Relaxed structures from a DFT study of N on O's site in amorphous In-Ga-Zn oxide (In:Ga:Zn = 2:3:1)

They can include metastable forms and reference structures, such as a clean host or a free molecule. Learned potentials proposed many of the starting structures, and made any amorphous part.

A periodic cell (Ga36In24NO101Zn12, charge +1), relaxed in r2SCAN:
174
Lattice="12.9451 0 0 0 12.9451 0 0 0 12.9451" pbc="T T T"
Ga 3.485 9.27 0.048
In 12.851 3.322 0.125
In 3.027 5.779 0.085
O 0.406 1.237 0.334
Ga 12.694 6.514 0.334
O 10.424 9.152 0.285
O 5.68 0.207 0.484
O 7.043 3.43 0.612
O 0.684 11.432 0.604
In 7.771 0.26 0.667
Zn 5.217 3.327 0.851
O 9.293 1.784 0.982
O 6.461 6.465 0.959
O 1.504 4.288 1.133
N 1.262 5.827 1.357
O 6.949 9.32 1.434
In 2.013 0.717 1.514
O 0.171 8.931 1.464
O 3.842 2.204 1.603
O 4.153 4.826 1.609
In 8.112 7.588 1.738
In 11.103 1.13 1.802
O 11.588 6.862 1.827
O 8.844 5.29 1.918
Ga 11.134 8.735 1.935
O 3.16 9.466 1.943
O 11.832 3.099 2.021
O 8.53 11.783 2.004
Ga 8.045 2.807 2.072
Ga 12.862 11.259 2.286
In 5.185 0.64 2.522
O 7.115 1.301 2.519
Ga 2.853 3.629 2.463
In 10.817 5 2.519
O 11.217 10.56 2.499
Zn 5.506 5.936 2.692
Ga 1.544 8.883 2.695
Ga 7.215 10.647 2.664
O 12.773 0.092 2.796
O 9.604 8.365 2.946
O 3.206 12.584 2.862
O 5.574 11.436 3.049
Ga 3.851 10.805 3.074
O 1.811 2.128 3.197
Zn 0.838 5.894 3.295
O 6.445 4.229 3.47
O 1.066 10.477 3.495
O 8.999 3.371 3.588
Zn 0.101 3.022 3.678
O 7.252 6.785 3.706
In 9.832 11.608 3.69
O 10.434 0.708 3.792
Ga 8.159 5.138 3.771
O 2.29 4.667 3.895
O 12.317 4.809 4.002
O 1.186 7.671 3.995
O 8.237 10.408 4.219
O 4.548 6.582 4.3
O 4.839 1.693 4.421
O 9.826 5.903 4.511
Ga 12.343 0.169 4.684
Ga 9.755 7.775 4.662
In 2.808 0.933 4.789
Ga 5.618 3.37 4.834
O 3.359 10.281 4.809
In 9.251 1.904 5.118
Ga 3.315 5.536 5.134
O 12.575 1.906 5.213
O 11.328 8.67 5.196
Ga 1.607 10.837 5.23
O 11.362 11.651 5.24
O 1.172 12.596 5.336
O 7.879 0.369 5.419
O 5.944 9.218 5.415
Ga 0.157 8.066 5.493
In 6.103 7.153 5.57
O 4.367 4.197 5.891
In 11.312 5.022 5.927
Ga 7.619 9.929 5.864
O 8.475 8.135 5.98
Ga 4.783 10.612 6.029
O 4.118 12.543 6.03
In 5.934 0.751 6.199
O 6.794 2.822 6.173
O 10.058 3.397 6.288
O 12.712 6.57 6.378
O 0.85 9.601 6.395
O 6.492 11.412 6.496
O 2.379 1.997 6.629
O 7.372 5.575 6.614
O 2.469 6.289 6.574
In 11.312 10.199 6.699
Ga 0.546 2.334 6.766
O 0.093 4.08 6.938
O 9.058 10.703 7.042
Ga 8.39 12.523 7.043
O 9.838 0.736 7.213
Ga 8.543 6.798 7.375
Ga 0.989 5.592 7.53
O 10.219 6.102 7.521
Zn 3.676 3.358 7.571
Ga 6.789 4.069 7.571
O 5.372 7.292 7.612
Zn 3.133 0.403 7.72
O 4.829 1.559 7.874
O 4.422 10.178 7.852
Zn 3.697 6.526 8.068
O 12.912 1.358 8.195
In 9.939 2.739 8.216
O 11.045 8.78 8.326
O 2.161 11.825 8.303
O 7.182 0.085 8.402
In 2.383 9.767 8.374
Zn 5.768 11.508 8.421
O 11.874 11.346 8.472
O 5.235 4.435 8.569
O 2.427 4.65 8.661
O 7.983 7.85 8.746
O 7.994 3.304 8.805
Ga 11.33 6.878 8.775
Zn 0.494 12.509 8.765
Zn 10.554 12.739 8.803
O 0.182 6.476 8.992
In 8.969 9.655 9.032
In 5.951 8.493 9.167
O 11.292 3.991 9.343
O 3.061 7.951 9.269
O 6.968 10.357 9.42
O 0.671 9.377 9.53
Ga 4.981 1.408 9.711
O 10.411 1.388 9.813
O 3.148 1.573 9.777
Ga 11.889 9.918 9.755
In 12.373 2.273 9.98
O 9.505 11.572 9.986
Ga 5.29 4.436 10.409
In 7.581 12.328 10.373
Ga 2.176 4.404 10.453
O 10.582 6.46 10.46
In 1.305 7.623 10.457
O 5.353 12.686 10.486
Ga 7.81 2.785 10.599
O 0.467 0.317 10.702
O 5.938 2.692 10.676
O 10.248 9.245 10.679
Ga 10.727 4.625 11.022
O 1.19 2.975 11.148
Ga 2.048 1.243 11.164
O 6.34 5.613 11.305
O 6.228 8.531 11.267
O 8.105 1.153 11.446
O 8.95 4.025 11.382
O 3.772 4.392 11.441
O 1.58 5.838 11.47
O 12.21 10.785 11.498
O 11.378 2.756 11.781
Ga 10.365 7.768 11.832
Zn 10.013 1.433 11.855
O 12.477 7.872 12
O 1.943 9.106 12.061
In 10.005 10.892 12.143
Ga 4.571 12.41 12.198
Ga 5.82 7.106 12.287
O 7.907 11.407 12.276
Ga 12.731 12.549 12.303
O 2.924 0.285 12.472
O 11.711 5.094 12.633
Ga 0.279 9.622 12.638
Zn 6.584 9.971 12.555
O 4.647 10.605 12.575
O 8.885 7.053 12.708
In 7.96 5.177 12.817
O 4.094 7.53 12.801
O 10.925 12.79 12.843

A periodic cell (Ga36In24NO101Zn12, charge +1), relaxed in HSE06:
174
Lattice="12.9451 0 0 0 12.9451 0 0 0 12.9451" pbc="T T T"
Ga 3.476 9.27 0.033
In 12.834 3.302 0.133
In 3.008 5.783 0.066
O 0.442 1.239 0.348
Ga 12.696 6.508 0.318
O 10.425 9.162 0.258
O 5.678 0.159 0.508
O 7.041 3.45 0.622
O 0.658 11.421 0.586
In 7.762 0.241 0.674
Zn 5.214 3.349 0.858
O 9.272 1.757 0.979
O 6.471 6.443 0.989
O 1.465 4.291 1.157
N 1.261 5.798 1.332
O 0.157 8.919 1.429
In 2.066 0.766 1.493
O 6.945 9.311 1.465
O 3.845 2.215 1.611
O 4.133 4.839 1.596
In 8.106 7.584 1.734
In 11.058 1.13 1.828
O 11.581 6.859 1.795
O 8.86 5.244 1.91
Ga 11.123 8.73 1.908
O 3.151 9.468 1.921
O 11.797 3.088 2.012
O 8.498 11.782 2.028
Ga 8.044 2.793 2.06
Ga 12.834 11.281 2.257
In 5.185 0.629 2.533
O 7.093 1.303 2.493
Ga 2.845 3.647 2.459
In 10.827 5.018 2.504
O 11.213 10.539 2.506
Zn 5.5 5.924 2.725
Ga 1.522 8.9 2.654
Ga 7.193 10.643 2.688
O 12.709 0.095 2.794
O 3.202 12.599 2.841
O 9.601 8.338 2.924
Ga 3.817 10.813 3.056
O 5.547 11.424 3.056
O 1.813 2.142 3.193
Zn 0.862 5.902 3.287
O 1.082 10.514 3.421
O 6.424 4.236 3.497
O 8.956 3.34 3.598
Zn 0.075 3.004 3.662
Ga 8.162 5.111 3.748
O 7.285 6.773 3.704
In 9.826 11.588 3.683
O 10.387 0.695 3.8
O 2.325 4.704 3.889
O 12.321 4.809 3.966
O 1.155 7.7 3.956
O 8.236 10.393 4.221
O 4.837 1.681 4.416
O 4.597 6.569 4.371
O 9.82 5.883 4.502
Ga 9.702 7.754 4.646
Ga 12.325 0.159 4.682
In 2.79 0.936 4.776
Ga 5.611 3.352 4.849
O 3.321 10.28 4.784
In 9.238 1.9 5.129
O 12.575 1.89 5.205
Ga 3.348 5.515 5.164
O 11.259 8.63 5.201
Ga 1.561 10.821 5.178
O 11.331 11.653 5.234
O 1.159 12.582 5.318
O 7.857 0.387 5.446
Ga 0.096 8.053 5.441
O 5.925 9.224 5.413
In 6.177 7.176 5.575
O 4.344 4.147 5.902
In 11.331 5.015 5.902
Ga 7.593 9.95 5.861
O 8.419 8.105 5.979
Ga 4.742 10.625 5.995
O 4.084 12.555 5.987
In 5.91 0.738 6.198
O 6.774 2.81 6.191
O 10.077 3.385 6.282
O 12.761 6.538 6.323
O 0.68 9.642 6.286
O 6.45 11.426 6.46
O 2.363 1.972 6.615
O 2.504 6.275 6.607
O 7.364 5.573 6.662
In 11.397 10.19 6.671
Ga 0.541 2.332 6.76
O 0.089 4.077 6.896
O 9.029 10.701 7.028
Ga 8.391 12.526 7.043
O 9.828 0.74 7.216
Ga 8.58 6.768 7.37
Ga 1 5.56 7.537
O 10.264 6.109 7.49
Zn 3.651 3.37 7.613
Ga 6.788 4.044 7.59
Zn 3.147 0.391 7.676
O 5.48 7.386 7.672
O 4.351 10.267 7.797
O 4.827 1.497 7.896
Zn 3.695 6.9 7.936
O 12.896 1.391 8.204
In 9.96 2.739 8.209
O 11.07 8.801 8.31
O 7.192 0.017 8.417
Zn 5.816 11.419 8.394
O 11.88 11.358 8.461
O 2.191 11.93 8.506
O 5.248 4.39 8.587
In 2.479 9.921 8.634
O 2.31 4.522 8.654
O 8.02 3.285 8.801
Ga 11.331 6.893 8.77
O 8.15 7.797 8.801
Zn 0.463 12.555 8.788
Zn 10.549 12.747 8.798
O 0.183 6.502 8.956
In 9.032 9.677 8.987
O 3.065 8.036 9.344
In 6.183 8.35 9.309
O 11.291 3.987 9.352
O 7.01 10.289 9.415
O 0.678 9.387 9.526
Ga 4.988 1.4 9.733
Ga 11.902 9.938 9.743
O 10.43 1.398 9.804
O 3.191 1.698 9.865
In 12.376 2.292 9.996
O 9.509 11.573 9.984
Ga 5.29 4.421 10.418
In 1.275 7.614 10.44
In 7.583 12.313 10.379
Ga 2.177 4.371 10.45
O 10.597 6.463 10.454
O 5.369 12.685 10.51
Ga 7.828 2.776 10.593
O 0.465 0.347 10.724
O 5.965 2.691 10.68
O 10.267 9.25 10.659
Ga 10.727 4.626 11.022
Ga 2.054 1.26 11.178
O 1.17 2.979 11.185
O 6.326 5.625 11.308
O 8.115 1.141 11.434
O 8.946 4.038 11.375
O 3.77 4.406 11.443
O 1.598 5.842 11.436
O 6.303 8.495 11.36
O 12.212 10.798 11.48
Zn 10.02 1.41 11.847
O 11.367 2.749 11.789
Ga 10.36 7.774 11.816
O 12.485 7.868 11.984
O 1.942 9.124 12.037
In 10.023 10.896 12.112
Ga 4.575 12.399 12.201
Ga 5.806 7.078 12.342
O 7.93 11.406 12.275
Ga 12.736 12.568 12.315
O 2.933 0.277 12.469
O 4.648 10.586 12.539
O 11.732 5.082 12.613
Ga 0.275 9.628 12.617
Zn 6.596 9.987 12.602
O 8.905 7.037 12.725
In 7.97 5.173 12.816
O 4.085 7.526 12.812
O 10.931 12.785 12.851

A periodic cell (Ga36In24NO101Zn12, net moment 1 μB), relaxed in r2SCAN:
174
Lattice="12.9451 0 0 0 12.9451 0 0 0 12.9451" pbc="T T T"
Ga 3.498 9.186 0.028
In 0.008 3.446 0.163
In 2.887 5.699 0.203
O 0.333 1.296 0.294
O 11.883 5.27 0.327
O 10.251 9.183 0.342
O 5.684 0.111 0.475
In 7.77 0.24 0.646
O 7.081 3.423 0.598
Ga 12.772 6.845 0.635
O 0.764 11.583 0.556
O 9.322 1.772 0.938
O 6.488 6.453 0.917
Zn 5.276 3.379 1.004
O 1.764 4.043 0.992
N 1.594 7.055 1.301
O 0.018 9.288 1.43
O 6.901 9.299 1.442
In 1.92 0.676 1.502
O 3.953 2.188 1.704
O 4.196 4.86 1.687
In 8.126 7.6 1.685
In 11.163 1.073 1.76
O 8.913 5.333 1.894
O 3.176 9.465 1.875
Ga 8.079 2.776 2.04
O 11.848 3.018 1.992
Ga 11.017 8.918 2.008
O 8.474 11.767 2.008
O 11.661 7.14 2.141
Ga 12.916 11.153 2.238
In 10.95 5.07 2.289
Ga 2.828 3.592 2.433
In 5.18 0.59 2.501
O 7.127 1.285 2.49
Ga 1.534 8.632 2.479
O 11.159 10.712 2.546
Zn 5.539 5.948 2.702
Ga 7.167 10.626 2.672
O 12.823 0.025 2.778
O 3.172 12.564 2.84
O 9.479 8.469 2.988
Ga 3.778 10.77 3.044
O 5.524 11.404 3.061
O 1.818 2.09 3.216
O 6.481 4.206 3.442
O 1.139 10.344 3.417
O 9.004 3.366 3.539
Zn 0.054 2.93 3.614
O 10.434 0.73 3.74
Ga 8.22 5.14 3.71
O 7.26 6.767 3.672
In 9.741 11.682 3.734
O 2.282 4.706 3.874
O 12.211 4.697 3.961
Zn 0.743 5.873 4.029
O 1.155 7.724 4.045
O 4.602 6.584 4.332
O 8.167 10.456 4.255
O 4.895 1.609 4.437
O 9.785 5.925 4.562
Ga 12.372 0.113 4.651
Ga 9.693 7.779 4.658
In 2.809 0.877 4.761
Ga 5.667 3.3 4.781
O 3.362 10.242 4.804
In 9.216 1.915 5.033
Ga 3.401 5.481 5.107
Ga 1.591 10.752 5.145
O 12.573 1.851 5.191
O 11.235 8.694 5.256
O 11.29 11.701 5.278
O 1.171 12.518 5.314
O 7.96 0.321 5.453
Ga 0.069 8.148 5.47
O 5.926 9.209 5.474
In 6.161 7.149 5.579
O 4.406 4.112 5.846
In 11.243 4.968 5.898
Ga 7.584 9.946 5.895
O 8.406 8.117 5.998
Ga 4.739 10.602 6.033
O 4.076 12.518 6.031
O 6.846 2.768 6.132
O 12.816 6.459 6.09
In 5.944 0.687 6.174
O 10.023 3.329 6.275
O 0.76 9.64 6.404
O 2.515 6.224 6.536
O 6.444 11.436 6.508
O 2.371 1.966 6.607
O 7.386 5.541 6.641
Ga 0.54 2.31 6.728
In 11.297 10.253 6.724
O 0.084 4.062 6.871
O 9.029 10.677 7.077
Ga 8.422 12.508 7.104
O 9.888 0.647 7.353
Ga 8.557 6.769 7.373
Zn 3.675 3.327 7.548
Ga 6.792 4.007 7.54
Ga 1.006 5.558 7.457
O 10.263 6.129 7.494
O 5.406 7.266 7.649
Zn 3.124 0.374 7.7
O 4.853 1.519 7.84
O 4.377 10.179 7.852
Zn 3.685 6.575 8.033
O 12.874 1.384 8.178
In 9.921 2.61 8.188
O 11.043 8.781 8.331
O 7.194 0.052 8.438
In 2.362 9.782 8.422
Zn 5.744 11.466 8.443
O 2.144 11.831 8.375
O 5.24 4.368 8.536
O 11.872 11.343 8.516
O 2.397 4.627 8.626
O 7.988 3.219 8.776
Ga 11.341 6.9 8.768
O 8.051 7.775 8.8
Zn 0.476 12.549 8.755
O 0.194 6.523 8.856
Zn 10.579 12.726 8.973
In 8.981 9.616 9.057
O 11.234 3.956 9.171
In 6.019 8.411 9.219
O 3.012 7.934 9.256
O 6.972 10.305 9.404
O 0.651 9.346 9.577
Ga 4.97 1.367 9.676
O 3.142 1.537 9.721
Ga 11.883 9.91 9.778
O 10.49 1.405 9.953
In 12.409 2.343 9.971
O 9.487 11.524 10.03
Ga 2.176 4.437 10.433
Ga 5.271 4.413 10.382
In 7.557 12.296 10.397
O 10.702 6.404 10.498
In 1.292 7.585 10.486
O 5.333 12.649 10.467
Ga 7.749 2.723 10.564
O 0.462 0.362 10.676
O 5.895 2.655 10.659
O 10.281 9.205 10.697
Ga 10.59 4.58 10.796
Ga 2.064 1.265 11.139
O 1.202 2.977 11.079
O 6.368 5.578 11.25
O 8.885 3.996 11.31
O 6.286 8.47 11.295
O 8.116 1.133 11.438
O 3.76 4.461 11.391
O 1.472 5.796 11.477
O 12.184 10.837 11.498
O 11.4 3.123 11.747
Zn 10.037 1.625 11.922
Ga 10.435 7.77 11.893
O 1.933 9.108 12.037
O 12.418 7.943 12.073
In 9.988 10.908 12.157
Ga 4.541 12.373 12.188
Ga 5.764 7.026 12.254
O 7.882 11.378 12.278
Ga 12.718 12.619 12.278
O 2.938 0.343 12.466
O 4.619 10.55 12.471
Ga 0.312 9.731 12.587
Zn 6.55 9.945 12.567
O 8.964 6.99 12.689
O 4.039 7.436 12.665
In 7.963 5.168 12.796
O 10.906 12.839 12.796

A periodic cell (Ga36In24NO101Zn12, net moment 1 μB), relaxed in HSE06:
174
Lattice="12.9451 0 0 0 12.9451 0 0 0 12.9451" pbc="T T T"
Ga 3.488 9.18 0.014
In 0.013 3.423 0.163
In 2.873 5.69 0.189
O 0.418 1.297 0.281
O 11.927 5.255 0.325
O 10.252 9.203 0.313
O 5.68 0.068 0.497
O 0.745 11.558 0.53
O 7.077 3.444 0.614
Ga 12.771 6.855 0.612
In 7.758 0.228 0.652
O 9.303 1.748 0.938
O 6.502 6.433 0.941
Zn 5.268 3.376 1.015
O 1.76 4.046 0.999
N 1.596 7.06 1.269
O 0.008 9.278 1.406
In 2.002 0.752 1.486
O 6.906 9.295 1.465
O 3.933 2.179 1.705
O 4.188 4.862 1.686
In 8.119 7.596 1.689
In 11.121 1.061 1.782
O 8.934 5.284 1.894
O 3.174 9.461 1.856
Ga 8.079 2.765 2.033
O 11.836 2.988 1.969
Ga 11.008 8.914 1.977
O 8.446 11.774 2.03
O 11.639 7.139 2.091
In 10.971 5.074 2.246
Ga 12.912 11.165 2.211
Ga 2.822 3.618 2.443
Ga 1.521 8.636 2.448
In 5.177 0.578 2.513
O 7.096 1.293 2.458
O 11.165 10.692 2.546
Zn 5.537 5.931 2.734
Ga 7.147 10.628 2.69
O 12.776 0.025 2.766
O 3.168 12.578 2.828
O 9.477 8.453 2.969
Ga 3.744 10.773 3.03
O 5.498 11.393 3.063
O 1.821 2.11 3.225
O 1.164 10.368 3.358
O 6.465 4.218 3.478
Zn 0.025 2.911 3.603
O 8.962 3.333 3.555
O 10.388 0.711 3.74
Ga 8.227 5.119 3.7
O 7.285 6.759 3.667
In 9.747 11.654 3.719
O 2.311 4.735 3.891
O 12.195 4.695 3.924
O 1.105 7.734 4
Zn 0.751 5.856 4.08
O 8.168 10.45 4.255
O 4.895 1.607 4.432
O 4.64 6.567 4.399
Ga 12.367 0.097 4.641
O 9.76 5.914 4.584
Ga 9.652 7.766 4.644
In 2.796 0.88 4.754
Ga 5.659 3.292 4.804
O 3.335 10.245 4.789
In 9.218 1.903 5.044
Ga 3.426 5.466 5.147
Ga 1.558 10.736 5.106
O 12.565 1.831 5.183
O 11.177 8.665 5.263
O 11.268 11.703 5.27
O 1.165 12.505 5.287
Ga 0.013 8.136 5.42
O 7.932 0.348 5.481
O 5.912 9.218 5.467
In 6.22 7.172 5.578
O 4.38 4.072 5.865
In 11.248 4.961 5.871
Ga 7.564 9.965 5.89
O 12.853 6.438 6.042
O 8.369 8.101 6
Ga 4.712 10.618 6.007
O 4.06 12.533 5.996
In 5.923 0.689 6.181
O 6.817 2.766 6.161
O 10.038 3.315 6.27
O 0.629 9.668 6.307
O 6.42 11.443 6.483
O 2.351 1.941 6.594
O 2.54 6.218 6.581
Ga 0.529 2.31 6.719
O 7.375 5.546 6.685
In 11.351 10.249 6.699
O 0.079 4.065 6.815
O 9.012 10.678 7.065
Ga 8.418 12.51 7.103
O 9.871 0.655 7.358
Ga 8.594 6.747 7.361
Ga 1.014 5.522 7.477
O 10.303 6.131 7.469
Zn 3.646 3.331 7.588
Ga 6.787 3.997 7.562
Zn 3.133 0.37 7.673
O 5.495 7.359 7.693
O 4.32 10.256 7.81
O 4.845 1.467 7.867
Zn 3.691 6.925 7.903
O 12.856 1.415 8.181
In 9.933 2.612 8.183
O 11.063 8.797 8.318
Zn 5.793 11.385 8.422
O 11.869 11.353 8.504
O 2.151 11.91 8.493
O 7.199 12.937 8.452
O 5.246 4.336 8.556
O 2.273 4.483 8.617
In 2.438 9.908 8.631
O 8.005 3.207 8.777
O 0.197 6.54 8.833
Ga 11.343 6.911 8.764
O 8.193 7.733 8.834
Zn 0.446 12.587 8.769
In 9.03 9.636 9.018
Zn 10.569 12.735 8.968
O 11.232 3.952 9.175
O 3.012 8.015 9.31
In 6.217 8.285 9.337
O 7.009 10.241 9.407
O 0.652 9.358 9.572
Ga 4.967 1.355 9.704
O 3.166 1.614 9.792
Ga 11.89 9.928 9.768
O 10.502 1.415 9.947
In 12.409 2.357 9.979
O 9.488 11.527 10.03
Ga 2.17 4.414 10.426
Ga 5.268 4.4 10.393
In 7.56 12.288 10.405
O 10.709 6.402 10.492
In 1.27 7.587 10.472
O 5.351 12.645 10.492
Ga 7.76 2.718 10.562
O 0.457 0.385 10.687
O 5.914 2.652 10.664
O 10.291 9.21 10.676
Ga 10.585 4.578 10.792
O 1.178 2.984 11.107
Ga 2.058 1.277 11.164
O 8.876 4.011 11.307
O 6.353 5.586 11.256
O 8.124 1.128 11.431
O 3.752 4.46 11.386
O 1.498 5.809 11.444
O 6.353 8.432 11.375
O 12.179 10.85 11.48
O 11.392 3.128 11.752
Zn 10.043 1.616 11.919
Ga 10.43 7.78 11.878
O 1.932 9.126 12.011
O 12.417 7.945 12.052
In 10.006 10.918 12.128
Ga 4.548 12.354 12.191
Ga 5.753 7.002 12.302
O 7.904 11.384 12.278
Ga 12.735 12.636 12.29
O 4.624 10.527 12.444
O 2.952 0.324 12.461
Ga 0.312 9.746 12.573
Zn 6.564 9.956 12.601
O 8.993 6.974 12.719
O 4.035 7.428 12.675
In 7.97 5.167 12.802
O 10.929 12.851 12.809

A periodic cell (Ga36In24NO101Zn12, charge -1), relaxed in r2SCAN:
174
Lattice="12.9451 0 0 0 12.9451 0 0 0 12.9451" pbc="T T T"
Ga 3.48 9.204 0.041
In 0.001 3.489 0.204
O 0.228 1.307 0.346
In 2.807 5.769 0.336
O 10.244 9.215 0.312
O 11.866 5.296 0.355
O 5.712 0.113 0.479
In 7.801 0.25 0.641
O 7.128 3.443 0.591
O 0.763 11.623 0.575
Ga 12.768 6.879 0.674
O 9.368 1.789 0.945
O 6.479 6.46 0.91
Zn 5.324 3.449 1.007
O 1.833 3.926 0.955
O 0.011 9.31 1.429
O 6.895 9.31 1.435
In 1.838 0.612 1.524
N 1.474 6.891 1.557
O 4.07 2.21 1.731
O 4.204 4.885 1.696
In 8.112 7.6 1.679
In 11.227 1.131 1.769
O 8.901 5.373 1.904
O 3.165 9.451 1.888
Ga 8.111 2.783 2.034
Ga 10.958 8.962 1.996
O 8.48 11.773 2.006
O 11.881 3.085 2.08
O 11.555 7.202 2.104
In 10.947 5.127 2.345
Ga 12.908 11.129 2.251
Ga 2.89 3.524 2.419
In 5.207 0.591 2.506
O 7.162 1.289 2.484
Ga 1.522 8.586 2.506
O 11.14 10.735 2.556
Zn 5.513 5.963 2.729
Ga 7.176 10.63 2.669
O 12.835 0.005 2.794
O 3.183 12.556 2.83
O 9.416 8.524 2.993
Ga 3.776 10.764 3.042
O 5.527 11.399 3.065
O 1.84 2.041 3.197
Zn 0.969 5.94 3.235
O 1.139 10.325 3.421
O 9.005 3.395 3.541
O 6.465 4.213 3.456
O 10.46 0.762 3.742
Zn 0.157 3.081 3.68
Ga 8.197 5.158 3.711
O 7.217 6.772 3.692
In 9.737 11.727 3.744
O 2.283 4.596 3.861
O 12.364 4.909 3.945
O 1.215 7.691 4.144
O 8.157 10.506 4.267
O 4.536 6.571 4.356
O 4.906 1.607 4.454
O 9.805 5.94 4.528
Ga 9.719 7.802 4.64
Ga 12.392 0.137 4.658
In 2.815 0.858 4.761
Ga 5.637 3.32 4.796
O 3.369 10.243 4.811
In 9.243 1.948 5.035
Ga 3.299 5.474 5.113
Ga 1.583 10.72 5.149
O 12.638 1.883 5.174
O 11.282 8.688 5.201
O 11.293 11.732 5.293
O 1.179 12.498 5.323
O 7.983 0.348 5.453
Ga 0.1 8.045 5.508
O 5.938 9.198 5.503
In 6.103 7.13 5.598
O 4.372 4.135 5.857
In 11.317 5.04 5.865
Ga 7.602 9.94 5.896
O 8.446 8.132 5.991
Ga 4.747 10.603 6.036
O 4.083 12.516 6.043
O 6.84 2.788 6.132
In 5.959 0.695 6.177
O 10.113 3.36 6.239
O 0.757 9.626 6.419
O 12.619 6.623 6.531
O 6.447 11.445 6.497
O 2.393 1.958 6.619
O 7.368 5.561 6.632
O 2.454 6.231 6.56
Ga 0.567 2.33 6.735
In 11.361 10.231 6.694
O 0.134 4.09 6.841
O 9.04 10.694 7.07
Ga 8.452 12.527 7.099
O 9.904 0.688 7.347
Ga 8.548 6.787 7.37
Ga 6.807 4.02 7.541
O 10.201 6.062 7.542
Zn 3.688 3.331 7.563
Ga 0.994 5.568 7.551
Zn 3.136 0.368 7.708
O 5.363 7.253 7.661
O 4.867 1.512 7.847
O 4.387 10.177 7.863
Zn 3.651 6.547 8.057
O 12.898 1.405 8.187
In 9.976 2.661 8.164
O 11.047 8.781 8.3
O 7.209 0.06 8.428
In 2.356 9.776 8.423
Zn 5.763 11.477 8.427
O 2.157 11.833 8.409
O 5.262 4.356 8.543
O 11.883 11.354 8.51
O 2.433 4.645 8.676
Ga 11.404 6.89 8.676
O 8.027 3.228 8.753
O 8.004 7.817 8.768
Zn 0.486 12.562 8.769
O 0.215 6.425 9.044
In 8.982 9.628 9.034
Zn 10.594 12.748 8.962
O 11.285 3.972 9.173
In 5.972 8.441 9.207
O 3.019 7.942 9.278
O 6.969 10.322 9.414
O 0.64 9.315 9.551
Ga 4.991 1.379 9.683
O 3.164 1.545 9.733
Ga 11.888 9.909 9.759
O 10.515 1.429 9.944
In 12.435 2.361 9.991
O 9.486 11.545 10.007
Ga 5.287 4.416 10.391
In 7.556 12.309 10.396
Ga 7.791 2.734 10.545
Ga 2.213 4.462 10.498
O 10.702 6.436 10.466
In 1.305 7.593 10.537
O 5.34 12.667 10.487
O 5.939 2.661 10.649
O 0.482 0.384 10.698
O 10.289 9.225 10.673
Ga 10.621 4.621 10.786
O 1.221 2.989 11.099
Ga 2.089 1.291 11.152
O 6.381 5.599 11.243
O 8.908 4.022 11.288
O 6.222 8.479 11.291
O 8.145 1.146 11.435
O 3.802 4.46 11.42
O 1.507 5.81 11.55
O 12.203 10.847 11.488
O 11.417 3.156 11.754
Zn 10.067 1.64 11.92
Ga 10.447 7.777 11.868
O 1.94 9.176 12.009
O 12.429 7.955 12.081
In 9.987 10.926 12.126
Ga 4.54 12.397 12.212
Ga 5.723 7.022 12.255
O 7.878 11.383 12.269
Ga 12.699 12.625 12.277
O 2.933 0.375 12.502
O 4.607 10.574 12.497
Ga 0.306 9.73 12.589
Zn 6.536 9.952 12.559
O 8.965 7.02 12.675
O 4.007 7.448 12.702
In 7.979 5.195 12.777
O 10.885 12.836 12.775
